Relaxed structures from a DFT study of Mn on Ga's site at the I2 stacking fault on (0001) in GaN (P63mc)

They can include metastable forms and reference structures, such as a clean host or a free molecule. Learned potentials proposed many of the starting structures, and made any amorphous part.

A guest at one site (Ga119MnN120, charge -1, net moment 5 μB), relaxed in r2SCAN:
240
Lattice="9.551 -5.5143 0 0 11.0286 0 -1.5918 -0.9191 25.9299" pbc="T T T"
N 4.776 -2.757 1.947
N 7.96 -2.757 1.947
N 0.001 0 1.947
N 3.184 0 1.946
N 6.368 0 1.946
N 1.592 2.757 1.946
N 4.776 2.757 1.945
N 7.96 2.757 1.946
N 0 5.514 1.947
N 3.184 5.514 1.946
N 6.368 5.514 1.946
N 1.592 8.271 1.947
Ga 6.368 -3.676 2.587
Ga 1.593 -0.919 2.587
Ga 4.776 -0.919 2.586
Ga 7.96 -0.919 2.587
Ga 0.001 1.838 2.587
Ga 3.184 1.838 2.586
Ga 6.368 1.838 2.586
Ga 1.593 4.595 2.586
Ga 4.776 4.595 2.586
Ga 7.959 4.595 2.586
Ga 0 7.353 2.587
Ga 3.184 7.352 2.587
N 6.368 -3.676 4.536
N 1.592 -0.919 4.537
N 4.776 -0.919 4.537
N 7.96 -0.919 4.537
N 0.001 1.838 4.537
N 3.184 1.838 4.536
N 6.368 1.838 4.536
N 1.593 4.595 4.537
N 4.776 4.595 4.536
N 7.96 4.595 4.537
N 0.001 7.352 4.536
N 3.184 7.353 4.537
Ga 4.777 -2.757 5.181
Ga 7.96 -2.758 5.181
Ga 0 0 5.181
Ga 3.184 0 5.181
Ga 6.368 0 5.181
Ga 1.593 2.757 5.181
Ga 4.776 2.757 5.18
Ga 7.96 2.757 5.181
Ga 0.001 5.515 5.181
Ga 3.184 5.514 5.181
Ga 6.368 5.514 5.181
Ga 1.592 8.272 5.181
N 4.777 -2.757 7.127
N 7.96 -2.758 7.127
N 0 0 7.128
N 3.184 0 7.127
N 6.369 0 7.128
N 1.593 2.757 7.127
N 4.776 2.757 7.127
N 7.96 2.756 7.127
N 0.001 5.515 7.127
N 3.184 5.515 7.128
N 6.367 5.515 7.127
N 1.591 8.272 7.127
Ga 6.368 -3.676 7.778
Ga 1.593 -0.919 7.776
Ga 4.776 -0.919 7.776
Ga 7.962 -0.92 7.774
Ga 0.001 1.838 7.776
Ga 3.184 1.838 7.776
Ga 6.368 1.838 7.776
Ga 1.592 4.595 7.776
Ga 4.776 4.595 7.776
Ga 7.958 4.594 7.774
Ga 0.001 7.352 7.778
Ga 3.184 7.355 7.774
N 6.368 -3.676 9.724
N 1.592 -0.918 9.719
N 4.777 -0.918 9.719
N 7.965 -0.922 9.718
N 0.001 1.837 9.719
N 3.184 1.838 9.72
N 6.368 1.837 9.719
N 1.593 4.595 9.719
N 4.775 4.595 9.719
N 7.955 4.592 9.718
N 0.001 7.352 9.724
N 3.184 7.358 9.718
Ga 4.776 -2.754 10.372
Ga 7.962 -2.758 10.372
Ga -0.004 -0.003 10.364
Ga 3.184 0.001 10.372
Ga 6.372 -0.003 10.364
Ga 1.593 2.757 10.372
Ga 4.775 2.757 10.372
Ga 7.957 2.756 10.372
Ga 0.003 5.513 10.372
Ga 3.184 5.519 10.364
Ga 6.366 5.513 10.372
Ga 1.593 8.274 10.372
N 4.777 -2.753 12.318
N 7.963 -2.76 12.318
N -0.012 -0.007 12.299
N 3.184 0.001 12.313
N 6.38 -0.007 12.299
N 1.593 2.757 12.313
N 4.776 2.757 12.313
N 7.956 2.754 12.318
N 0.005 5.513 12.318
N 3.184 5.529 12.299
N 6.363 5.513 12.318
N 1.591 8.276 12.318
Ga 7.959 -4.6 12.968
Ga 3.184 -1.831 12.97
Ga 6.372 -1.836 12.968
Ga 1.584 0.914 12.971
Ga 4.784 0.914 12.971
Ga 7.96 0.914 12.968
Ga 0.007 3.673 12.97
Ga 3.184 3.686 12.971
Ga 6.362 3.673 12.97
Ga 1.596 6.436 12.968
Ga 4.772 6.436 12.968
Ga -0.004 9.192 12.968
N 7.942 -4.6 14.916
N 6.381 -1.851 14.916
N 3.184 -1.836 14.919
N 1.504 0.868 14.879
N 4.865 0.868 14.879
N 7.978 0.914 14.916
N 0.002 3.675 14.919
N 6.366 3.675 14.919
N 3.184 3.779 14.879
N 1.588 6.452 14.916
N 4.781 6.452 14.916
N -0.013 9.177 14.916
Ga 6.368 -3.676 15.559
Ga 1.582 -0.913 15.551
Ga 4.786 -0.913 15.551
Ga 7.963 -0.921 15.556
Ga 0.001 1.826 15.551
Mn 3.184 1.838 15.556
Ga 6.368 1.826 15.551
Ga 1.603 4.601 15.551
Ga 4.765 4.601 15.551
Ga 7.956 4.593 15.556
Ga 0.001 7.352 15.559
Ga 3.184 7.357 15.556
N 6.368 -3.676 17.517
N 1.589 -0.921 17.514
N 4.78 -0.921 17.514
N 7.961 -0.92 17.514
N -0.003 1.836 17.514
N 6.371 1.836 17.514
N 1.593 4.599 17.514
N 4.776 4.599 17.514
N 7.958 4.594 17.514
N 0 7.352 17.517
N 3.184 7.354 17.514
N 3.184 1.838 17.624
Ga 7.961 -4.595 18.146
Ga 3.184 -1.832 18.142
Ga 6.367 -1.837 18.146
Ga 7.959 0.919 18.146
Ga 0.006 3.673 18.142
Ga 6.363 3.673 18.142
Ga 1.593 6.432 18.146
Ga 4.775 6.432 18.146
Ga 0.001 9.191 18.146
Ga 1.599 0.923 18.155
Ga 4.769 0.923 18.155
Ga 3.184 3.669 18.155
N 7.958 -4.596 20.107
N 3.184 -1.837 20.106
N 6.37 -1.84 20.107
N 1.581 0.913 20.124
N 4.787 0.913 20.124
N 7.962 0.918 20.107
N 0.001 3.676 20.106
N 3.184 3.689 20.124
N 6.367 3.676 20.106
N 1.592 6.436 20.107
N 4.776 6.436 20.107
N -0.001 9.189 20.107
Ga 6.368 -3.676 20.738
Ga 1.591 -0.921 20.742
Ga 4.778 -0.921 20.742
Ga 7.961 -0.92 20.737
Ga -0.002 1.837 20.742
Ga 3.184 1.838 20.723
Ga 6.37 1.837 20.742
Ga 1.592 4.597 20.742
Ga 4.777 4.597 20.742
Ga 7.958 4.594 20.737
Ga 0.001 7.352 20.738
Ga 3.184 7.354 20.737
N 6.368 -3.676 22.697
N 1.592 -0.922 22.701
N 4.776 -0.922 22.701
N 7.959 -0.919 22.697
N -0.002 1.84 22.701
N 3.184 1.838 22.693
N 6.37 1.84 22.701
N 1.59 4.597 22.701
N 4.779 4.597 22.701
N 7.96 4.595 22.697
N 0.001 7.352 22.697
N 3.184 7.352 22.697
Ga 7.959 -4.595 23.331
Ga 3.184 -1.839 23.332
Ga 6.368 -1.839 23.331
Ga 1.594 0.92 23.326
Ga 4.775 0.92 23.326
Ga 7.96 0.919 23.331
Ga -0.001 3.677 23.332
Ga 3.184 3.675 23.326
Ga 6.369 3.677 23.332
Ga 1.592 6.434 23.331
Ga 4.776 6.434 23.331
Ga 0 9.19 23.331
N 7.959 -4.596 25.288
N 3.184 -1.839 25.288
N 6.369 -1.838 25.288
N 1.592 0.919 25.285
N 4.776 0.919 25.285
N 7.96 0.919 25.288
N 0 3.676 25.288
N 3.184 3.676 25.285
N 6.368 3.676 25.288
N 1.593 6.434 25.288
N 4.776 6.434 25.288
N 0 9.19 25.288
Ga 3.184 -3.676 25.924
Ga 6.368 -3.676 25.924
Ga -1.591 -0.919 25.924
Ga 1.592 -0.919 25.922
Ga 4.776 -0.919 25.922
Ga 0.001 1.838 25.922
Ga 3.184 1.838 25.921
Ga 6.367 1.838 25.922
Ga -1.591 4.595 25.924
Ga 1.593 4.595 25.922
Ga 4.775 4.595 25.922
Ga 0.001 7.352 25.924

A guest at one site (Ga119MnN120, charge -1, net moment 5 μB), relaxed in r2SCAN:
240
Lattice="9.551 -5.5143 0 0 11.0286 0 -1.5918 -0.9191 25.9299" pbc="T T T"
Ga 7.959 -2.757 -0.002
Ga 3.184 0 0
Ga 1.593 2.756 0
Ga 4.775 2.756 0
Ga 7.96 2.757 -0.002
Ga 0 5.514 -0.002
Ga 6.368 5.514 -0.002
Ga 1.592 8.27 -0.002
Ga 4.776 8.27 -0.002
N 4.776 -2.76 1.941
N 7.958 -2.757 1.941
N -0.002 -0.002 1.939
N 3.184 -0.001 1.943
N 6.369 -0.002 1.939
N 1.592 2.757 1.943
N 4.776 2.757 1.943
N 7.961 2.758 1.941
N -0.001 5.514 1.941
N 3.184 5.516 1.939
N 6.369 5.514 1.941
N 1.592 8.269 1.941
Ga 6.368 -3.677 2.594
Ga 1.59 -0.92 2.591
Ga 4.778 -0.92 2.591
Ga 7.96 -0.92 2.595
Ga -0.001 1.836 2.591
Ga 3.184 1.837 2.601
Ga 6.369 1.836 2.591
Ga 1.592 4.597 2.591
Ga 4.775 4.597 2.591
Ga 7.959 4.594 2.595
Ga 0 7.352 2.594
Ga 3.184 7.352 2.595
N 6.368 -3.677 4.537
N 1.584 -0.923 4.528
N 4.784 -0.923 4.528
N 7.962 -0.921 4.54
N -0.007 1.833 4.528
N 3.184 1.838 4.541
N 6.375 1.833 4.528
N 1.593 4.603 4.528
N 4.775 4.603 4.528
N 7.957 4.593 4.54
N 0 7.352 4.537
N 3.184 7.355 4.54
Ga 4.777 -2.756 5.19
Ga 7.96 -2.76 5.19
Ga 0.001 0 5.187
Ga 3.184 -0.011 5.192
Ga 6.367 0 5.187
Ga 1.583 2.762 5.192
Ga 4.785 2.762 5.192
Ga 7.958 2.754 5.19
Ga 0.003 5.514 5.19
Ga 3.184 5.513 5.187
Ga 6.365 5.514 5.19
Ga 1.591 8.273 5.19
N 4.783 -2.776 7.137
N 7.941 -2.755 7.137
N 3.184 -0.108 7.096
N 0.001 0 7.135
N 6.367 0 7.135
N 1.499 2.81 7.096
N 4.869 2.81 7.096
N 7.978 2.76 7.137
N -0.012 5.528 7.137
N 3.184 5.512 7.135
N 6.38 5.528 7.137
N 1.585 8.253 7.137
Ga 6.368 -3.677 7.779
Ga 1.602 -0.925 7.769
Ga 4.766 -0.925 7.769
Ga 7.957 -0.918 7.771
Ga 0.001 1.849 7.769
Mn 3.184 1.837 7.782
Ga 6.367 1.849 7.769
Ga 1.583 4.588 7.769
Ga 4.785 4.588 7.769
Ga 7.962 4.596 7.771
Ga 3.184 7.349 7.771
Ga 0 7.352 7.779
N 6.368 -3.677 9.736
N 1.593 -0.924 9.732
N 4.775 -0.924 9.732
N 7.958 -0.919 9.73
N -0.003 1.84 9.732
N 6.371 1.84 9.732
N 1.588 4.596 9.732
N 4.78 4.596 9.732
N 7.961 4.596 9.73
N 3.184 7.35 9.73
N 0 7.352 9.736
N 3.184 1.837 9.845
Ga 4.774 -2.757 10.362
Ga 7.961 -2.757 10.362
Ga 0.005 0.002 10.357
Ga 3.184 0.008 10.374
Ga 6.363 0.002 10.357
Ga 1.599 2.752 10.374
Ga 4.769 2.752 10.374
Ga 7.958 2.758 10.362
Ga 0 5.512 10.362
Ga 3.184 5.508 10.357
Ga 6.368 5.512 10.362
Ga 1.594 8.271 10.362
N 4.775 -2.762 12.326
N 7.957 -2.755 12.326
N 0.002 0 12.323
N 3.184 -0.014 12.346
N 6.366 0 12.323
N 1.58 2.763 12.346
N 4.788 2.763 12.346
N 7.962 2.759 12.326
N -0.003 5.515 12.326
N 3.184 5.511 12.323
N 6.371 5.515 12.326
N 1.593 8.267 12.326
Ga 7.962 -4.594 12.956
Ga 3.184 -1.845 12.966
Ga 6.364 -1.837 12.956
Ga 1.595 0.92 12.959
Ga 4.773 0.92 12.959
Ga 7.957 0.92 12.956
Ga -0.005 3.678 12.966
Ga 3.184 3.672 12.959
Ga 6.373 3.678 12.966
Ga 1.592 6.429 12.956
Ga 4.776 6.429 12.956
Ga 0.003 9.191 12.956
N 7.961 -4.595 14.918
N 3.184 -1.844 14.926
N 6.366 -1.838 14.918
N 1.591 0.918 14.923
N 4.777 0.918 14.923
N 7.958 0.919 14.918
N -0.004 3.678 14.926
N 3.184 3.676 14.923
N 6.372 3.678 14.926
N 1.592 6.431 14.918
N 4.776 6.431 14.918
N 0.002 9.19 14.918
Ga 6.368 -3.677 15.553
Ga 1.593 -0.92 15.556
Ga 4.775 -0.92 15.556
Ga 7.956 -0.918 15.557
Ga 0.001 1.838 15.556
Ga 3.184 1.837 15.556
Ga 6.367 1.838 15.556
Ga 1.591 4.594 15.556
Ga 4.777 4.594 15.556
Ga 7.963 4.596 15.557
Ga 3.184 7.348 15.557
Ga 0 7.352 15.553
N 6.368 -3.677 17.51
N 1.592 -0.92 17.512
N 4.776 -0.92 17.512
N 7.958 -0.919 17.512
N 0 1.838 17.512
N 3.184 1.837 17.512
N 6.368 1.838 17.512
N 1.592 4.595 17.512
N 4.776 4.595 17.512
N 7.961 4.595 17.512
N 3.184 7.35 17.512
N 0 7.352 17.51
Ga 7.96 -4.595 18.148
Ga 3.184 -1.84 18.147
Ga 6.367 -1.839 18.148
Ga 1.592 0.918 18.147
Ga 4.776 0.918 18.147
Ga 7.959 0.919 18.148
Ga 0 3.676 18.147
Ga 3.184 3.676 18.147
Ga 6.368 3.676 18.147
Ga 1.592 6.432 18.148
Ga 4.776 6.432 18.148
Ga 0.001 9.19 18.148
N 7.959 -4.596 20.1
N 3.184 -1.839 20.1
N 6.367 -1.839 20.1
N 1.592 0.918 20.1
N 4.776 0.918 20.1
N 7.96 0.919 20.1
N 0 3.676 20.1
N 3.184 3.676 20.1
N 6.368 3.676 20.1
N 1.592 6.433 20.1
N 4.776 6.433 20.1
N 0 9.19 20.1
Ga 6.368 -3.677 20.74
Ga 1.592 -0.92 20.74
Ga 4.776 -0.92 20.74
Ga 7.959 -0.92 20.74
Ga 0 1.838 20.74
Ga 3.184 1.837 20.74
Ga 6.368 1.837 20.74
Ga 1.592 4.594 20.74
Ga 4.776 4.594 20.74
Ga 7.96 4.595 20.74
Ga 0 7.352 20.74
Ga 3.184 7.352 20.74
N 6.368 -3.677 22.69
N 1.592 -0.92 22.69
N 4.776 -0.92 22.69
N 7.96 -0.92 22.689
N 0 1.837 22.69
N 3.184 1.837 22.69
N 6.368 1.837 22.689
N 1.592 4.594 22.69
N 4.776 4.595 22.689
N 7.96 4.595 22.69
N 0 7.352 22.69
N 3.184 7.352 22.689
Ga 7.96 -4.596 23.334
Ga 3.184 -1.839 23.334
Ga 6.368 -1.839 23.333
Ga 1.592 0.918 23.334
Ga 4.776 0.919 23.334
Ga 7.959 0.918 23.333
Ga 0 3.675 23.334
Ga 3.184 3.675 23.334
Ga 6.368 3.675 23.333
Ga 1.592 6.433 23.333
Ga 4.776 6.433 23.333
Ga 0 9.19 23.334
N 7.959 -4.596 25.28
N 3.184 -1.839 25.28
N 6.368 -1.839 25.279
N 1.592 0.918 25.28
N 4.776 0.919 25.28
N 7.959 0.918 25.28
N 0 3.676 25.28
N 3.184 3.675 25.28
N 6.367 3.675 25.279
N 1.592 6.433 25.279
N 4.776 6.433 25.28
N 0 9.19 25.28
Ga 4.776 -0.92 25.927
Ga 1.592 4.595 25.927
Ga -1.592 10.108 25.927

A guest at one site (Ga119MnN120, charge -1, net moment 5 μB), relaxed in r2SCAN:
240
Lattice="9.551 -5.5143 0 0 11.0286 0 -1.5918 -0.9191 25.9299" pbc="T T T"
Mn 0 0 0.007
Ga 6.368 0 0.001
Ga 3.184 5.514 0.001
N 4.777 -2.758 1.953
N 7.959 -2.753 1.955
N 3.187 -0.002 1.955
N 6.367 0 1.958
N 1.592 2.761 1.955
N 4.774 2.756 1.953
N 7.956 2.755 1.955
N 0 5.516 1.953
N 3.184 5.514 1.958
N 6.364 5.512 1.955
N 1.595 8.27 1.955
N 0 0 2.072
Ga 6.372 -3.679 2.583
Ga 1.586 -0.916 2.597
Ga 4.774 -0.919 2.587
Ga 7.96 -0.92 2.586
Ga 0 1.832 2.597
Ga 3.179 1.836 2.583
Ga 6.368 1.839 2.587
Ga 1.591 4.594 2.587
Ga 4.777 4.595 2.586
Ga 7.965 4.599 2.597
Ga 0 7.358 2.583
Ga 3.183 7.354 2.587
N 6.368 -3.676 4.546
N 4.778 -0.92 4.547
N 7.959 -0.917 4.547
N 3.183 1.838 4.546
N 6.366 1.837 4.547
N 1.592 4.598 4.547
N 4.774 4.594 4.547
N 0 7.353 4.546
N 3.186 7.351 4.547
N 1.604 -0.926 4.566
N 0 1.852 4.566
N 7.948 4.589 4.566
Ga 4.777 -2.758 5.177
Ga 7.959 -2.755 5.183
Ga 0 0 5.163
Ga 3.186 0 5.183
Ga 6.368 0 5.178
Ga 1.593 2.76 5.183
Ga 4.774 2.757 5.177
Ga 7.958 2.755 5.183
Ga 0 5.516 5.177
Ga 3.184 5.514 5.178
Ga 6.365 5.514 5.183
Ga 1.594 8.27 5.183
N 4.775 -2.757 7.137
N 7.957 -2.755 7.141
N 0 0 7.133
N 3.187 0.002 7.141
N 6.368 0 7.137
N 1.595 2.759 7.141
N 4.776 2.758 7.137
N 7.959 2.754 7.141
N 0 5.514 7.137
N 3.184 5.514 7.137
N 6.365 5.516 7.141
N 1.592 8.268 7.141
Ga 6.366 -3.675 7.773
Ga 1.591 -0.918 7.766
Ga 4.776 -0.919 7.772
Ga 7.959 -0.918 7.772
Ga 0 1.837 7.766
Ga 3.185 1.839 7.773
Ga 6.367 1.838 7.772
Ga 1.592 4.596 7.772
Ga 4.775 4.595 7.772
Ga 7.961 4.596 7.766
Ga 0 7.351 7.773
Ga 3.184 7.352 7.772
N 6.367 -3.676 9.729
N 1.592 -0.919 9.725
N 4.776 -0.919 9.728
N 7.96 -0.918 9.728
N 0 1.838 9.725
N 3.184 1.838 9.729
N 6.367 1.838 9.728
N 1.592 4.596 9.728
N 4.775 4.595 9.728
N 7.959 4.595 9.725
N 0 7.352 9.729
N 3.185 7.352 9.728
Ga 4.776 -2.757 10.363
Ga 7.96 -2.757 10.361
Ga 0 0 10.359
Ga 3.183 0 10.361
Ga 6.368 0 10.363
Ga 1.591 2.757 10.361
Ga 4.776 2.757 10.363
Ga 7.959 2.758 10.361
Ga 0 5.515 10.363
Ga 3.184 5.514 10.363
Ga 6.368 5.514 10.361
Ga 1.592 8.272 10.361
N 4.776 -2.757 12.318
N 7.96 -2.757 12.316
N 0 0 12.316
N 3.184 0 12.316
N 6.368 0 12.318
N 1.592 2.757 12.316
N 4.776 2.757 12.318
N 7.959 2.757 12.317
N 0 5.514 12.318
N 3.184 5.515 12.318
N 6.368 5.514 12.317
N 1.592 8.272 12.316
Ga 7.96 -4.595 12.957
Ga 3.184 -1.838 12.958
Ga 6.368 -1.838 12.958
Ga 1.592 0.919 12.957
Ga 4.776 0.919 12.958
Ga 7.959 0.92 12.958
Ga 0 3.676 12.958
Ga 3.184 3.676 12.958
Ga 6.368 3.676 12.958
Ga 1.592 6.434 12.958
Ga 4.776 6.433 12.958
Ga 0 9.191 12.957
N 7.959 -4.595 14.909
N 3.184 -1.838 14.909
N 6.368 -1.838 14.909
N 1.592 0.919 14.909
N 4.776 0.919 14.909
N 7.959 0.919 14.91
N 0 3.676 14.909
N 3.184 3.676 14.909
N 6.368 3.676 14.91
N 1.592 6.434 14.909
N 4.776 6.433 14.91
N 0 9.191 14.909
Ga 6.368 -3.676 15.556
Ga 1.592 -0.919 15.556
Ga 4.776 -0.919 15.556
Ga 7.959 -0.919 15.555
Ga 0 1.838 15.556
Ga 3.184 1.838 15.555
Ga 6.367 1.838 15.556
Ga 1.592 4.595 15.556
Ga 4.776 4.595 15.556
Ga 7.959 4.595 15.556
Ga 0 7.353 15.556
Ga 3.184 7.353 15.555
N 6.368 -3.676 17.503
N 1.592 -0.919 17.503
N 4.776 -0.919 17.502
N 7.959 -0.919 17.501
N 0 1.838 17.503
N 3.184 1.838 17.501
N 6.367 1.838 17.503
N 1.592 4.595 17.502
N 4.776 4.595 17.503
N 7.959 4.595 17.502
N 0 7.353 17.503
N 3.183 7.353 17.501
Ga 3.184 -1.838 18.15
Ga 6.368 -1.837 18.15
Ga 1.593 0.92 18.149
Ga 4.775 0.919 18.15
Ga 7.959 0.918 18.149
Ga 0 3.677 18.15
Ga 3.183 3.676 18.15
Ga 1.593 6.433 18.15
Ga 4.775 6.434 18.149
Ga 7.959 -4.596 18.152
Ga 6.368 3.677 18.152
Ga 0 9.191 18.152
N 7.959 -4.595 20.095
N 3.185 -1.839 20.094
N 6.368 -1.836 20.094
N 1.594 0.92 20.091
N 4.774 0.918 20.094
N 7.959 0.917 20.091
N 0 3.678 20.094
N 3.182 3.675 20.094
N 6.367 3.676 20.095
N 1.594 6.433 20.094
N 4.774 6.435 20.091
N 0 9.191 20.095
Ga 6.366 -3.675 20.743
Ga 1.594 -0.918 20.743
Ga 4.776 -0.919 20.747
Ga 7.959 -0.919 20.747
Ga 0.002 1.839 20.743
Ga 3.184 1.838 20.747
Ga 6.368 1.836 20.743
Ga 1.592 4.595 20.747
Ga 4.774 4.597 20.743
Ga 0 7.35 20.743
Ga 3.184 7.353 20.747
Ga 7.959 4.595 20.754
N 6.36 -3.672 22.68
N 1.599 -0.914 22.68
N 4.776 -0.919 22.689
N 7.959 -0.922 22.692
N 0.008 1.842 22.68
N 3.186 1.84 22.692
N 6.368 1.83 22.68
N 1.592 4.595 22.689
N 4.768 4.6 22.68
N 7.959 4.595 22.693
N -0.001 7.344 22.68
N 3.181 7.354 22.692
Ga 7.959 -4.585 23.345
Ga 3.183 -1.836 23.343
Ga 6.366 -1.84 23.343
Ga 1.591 0.919 23.339
Ga 4.778 0.919 23.343
Ga 7.959 0.92 23.339
Ga 0.001 3.674 23.343
Ga 3.185 3.678 23.343
Ga 6.358 3.671 23.345
Ga 1.59 6.433 23.343
Ga 4.776 6.433 23.339
Ga 0.009 9.185 23.345
N 7.959 -4.488 25.249
N 6.274 3.623 25.249
N 0.093 9.137 25.249
N 3.203 -1.841 25.289
N 6.361 -1.82 25.289
N 1.591 0.919 25.288
N 4.764 0.905 25.289
N 7.959 0.92 25.288
N 0.007 3.694 25.289
N 3.165 3.673 25.289
N 1.604 6.419 25.289
N 4.776 6.433 25.288
Ga 3.186 -3.677 25.924
Ga 6.377 -3.671 25.921
Ga 1.591 -0.93 25.921
Ga -0.01 1.843 25.921
Ga 3.182 1.837 25.924
Ga 6.358 1.844 25.921
Ga -1.592 4.598 25.924
Ga 4.776 4.584 25.921
Ga 0.009 7.359 25.921
